Relaxed structures: Mo(110) on Mo2C(101) (ζ-Fe2N structure)

The metal film is strained to fit the substrate, and the learned potential PET-MAD placed it. DFT then relaxed the substrate's upper half and the film's two nearest planes, with the rest of the film rigid.

The substrate's slab alone (24 C and 48 Mo atoms), relaxed in r2SCAN+rVV10:
72
Lattice="0 6.0399 0 -14.0395 0 0 0 0 28.7421" pbc="T T F"
C -11.748 2.273 5.515
C -4.729 2.273 5.515
Mo -13.114 3.778 5.5
Mo -6.095 3.778 5.5
C -11.745 5.299 5.513
C -4.725 5.299 5.513
C -8.303 0.702 5.688
C -1.283 0.702 5.688
Mo -13.255 0.759 5.655
Mo -6.236 0.759 5.655
Mo -10.371 0.756 6.053
Mo -3.352 0.756 6.053
Mo -10.419 3.776 6.266
Mo -3.399 3.776 6.266
Mo -8.244 2.311 7.119
Mo -1.224 2.311 7.119
Mo -8.212 5.34 7.238
Mo -1.192 5.34 7.238
C -13.79 3.784 7.381
C -6.771 3.784 7.381
Mo -12.329 2.242 7.677
Mo -5.309 2.242 7.677
Mo -12.323 5.309 7.677
Mo -5.303 5.309 7.677
Mo -10.096 0.716 8.804
Mo -3.076 0.716 8.804
Mo -10.127 3.813 8.815
Mo -3.107 3.813 8.815
C -12.168 0.739 9.147
C -5.149 0.739 9.147
C -8.659 2.281 9.147
C -1.639 2.281 9.147
Mo -7.227 0.736 9.407
Mo -0.207 0.736 9.407
Mo -7.194 3.756 9.443
Mo -0.174 3.756 9.443
Mo -12.048 2.297 10.595
Mo -5.028 2.297 10.595
Mo -11.993 5.329 10.619
Mo -4.974 5.329 10.619
C -10.594 3.776 10.936
C -3.574 3.776 10.936
C -7.062 5.282 10.872
C -0.042 5.282 10.872
Mo -9.135 5.294 11.14
Mo -2.115 5.294 11.14
Mo -9.164 2.252 11.163
Mo -2.144 2.252 11.163
Mo -13.944 0.692 12.394
Mo -6.925 0.692 12.394
Mo -13.979 3.797 12.398
Mo -6.96 3.797 12.398
C -8.999 0.715 12.646
C -1.979 0.715 12.646
C -12.528 2.264 12.639
C -5.508 2.264 12.639
Mo -11.059 0.737 12.88
Mo -4.039 0.737 12.88
Mo -11.03 3.712 12.981
Mo -4.011 3.712 12.981
Mo -8.764 2.446 13.834
Mo -1.744 2.446 13.834
Mo -8.945 5.199 14.031
Mo -1.925 5.199 14.031
Mo -12.95 5.332 14.387
C -10.928 5.324 14.413
Mo -5.931 5.332 14.387
C -3.908 5.324 14.413
Mo -13.183 2.263 14.516
Mo -6.163 2.263 14.516
C -7.424 3.877 14.704
C -0.405 3.877 14.704

The strained film alone (48 Mo atoms), relaxed in r2SCAN+rVV10:
48
Lattice="0 6.0399 0 -14.0395 0 0 0 0 28.7421" pbc="T T F"
Mo -12.282 0.683 17.114
Mo -7.602 0.683 17.114
Mo -2.922 0.683 17.114
Mo -9.942 2.193 17.114
Mo -5.262 2.193 17.114
Mo -0.582 2.193 17.114
Mo -12.282 3.703 17.114
Mo -7.602 3.703 17.114
Mo -2.922 3.703 17.114
Mo -9.942 5.213 17.114
Mo -5.262 5.213 17.114
Mo -0.582 5.213 17.114
Mo -9.942 0.683 19.214
Mo -5.263 0.683 19.214
Mo -0.583 0.683 19.214
Mo -12.282 2.193 19.214
Mo -7.602 2.193 19.214
Mo -2.923 2.193 19.214
Mo -9.942 3.703 19.214
Mo -5.263 3.703 19.214
Mo -0.583 3.703 19.214
Mo -12.282 5.213 19.214
Mo -7.602 5.213 19.214
Mo -2.923 5.213 19.214
Mo -12.282 0.684 21.433
Mo -7.602 0.684 21.433
Mo -2.922 0.684 21.433
Mo -9.942 2.194 21.433
Mo -5.262 2.194 21.433
Mo -0.582 2.194 21.433
Mo -12.282 3.704 21.433
Mo -7.602 3.704 21.433
Mo -2.922 3.704 21.433
Mo -9.942 5.214 21.433
Mo -5.262 5.214 21.433
Mo -0.582 5.214 21.433
Mo -9.942 0.684 23.655
Mo -5.262 0.684 23.655
Mo -0.582 0.684 23.655
Mo -12.282 2.194 23.655
Mo -7.602 2.194 23.655
Mo -2.922 2.194 23.655
Mo -9.942 3.704 23.655
Mo -5.262 3.704 23.655
Mo -0.582 3.704 23.655
Mo -12.282 5.213 23.655
Mo -7.602 5.213 23.655
Mo -2.922 5.213 23.655
